Relaxed structures: Pm-3m FeCo(110) on Pnma Sb2Se3(100)

4 cells of FeCo(110) on 1 of Sb2Se3(100), with [1-10] along [010]; the film is strained by +2.9% and −0.2% in the plane and −1.5% along its normal. The learned potential PET-MAD placed the film on the substrate, for up to three pairs of terminations. DFT then relaxed up to 6 Å on each side of the interface, with the rest of the substrate held and the rest of the film rigid, and the same atoms of each slab alone.

The strained slab of Pm-3m FeCo(110) alone (24 Co and 24 Fe atoms), relaxed in r2SCAN+rVV10:
48
Lattice="3.9915 0 0 0 11.6356 0 0 0 23.04" pbc="T T F"
Fe 0.484 1.986 6.579
Fe 0.484 4.894 6.579
Fe 0.484 7.803 6.579
Fe 0.484 10.712 6.579
Co 2.479 0.531 6.654
Co 2.479 3.44 6.654
Co 2.479 6.349 6.654
Co 2.479 9.258 6.654
Fe 2.479 1.986 8.534
Fe 2.479 4.894 8.534
Fe 2.479 7.803 8.534
Fe 2.479 10.712 8.534
Co 0.483 0.531 8.559
Co 0.483 3.44 8.559
Co 0.483 6.349 8.559
Co 0.483 9.258 8.559
Co 2.479 0.531 10.536
Fe 0.483 1.986 10.533
Co 2.479 3.44 10.536
Fe 0.483 4.894 10.533
Co 2.479 6.349 10.536
Fe 0.483 7.803 10.533
Co 2.479 9.258 10.536
Fe 0.483 10.712 10.533
Co 0.483 0.531 12.505
Fe 2.479 1.986 12.505
Co 0.483 3.44 12.505
Fe 2.479 4.894 12.505
Co 0.483 6.349 12.505
Fe 2.479 7.803 12.505
Co 0.483 9.258 12.505
Fe 2.479 10.712 12.505
Co 2.479 0.531 14.475
Fe 0.483 1.986 14.475
Co 2.479 3.44 14.475
Fe 0.483 4.894 14.475
Co 2.479 6.349 14.475
Fe 0.483 7.803 14.475
Co 2.479 9.258 14.475
Fe 0.483 10.712 14.475
Co 0.483 0.531 16.446
Fe 2.479 1.986 16.446
Co 0.483 3.44 16.446
Fe 2.479 4.894 16.446
Co 0.483 6.349 16.446
Fe 2.479 7.803 16.446
Co 0.483 9.258 16.446
Fe 2.479 10.712 16.446
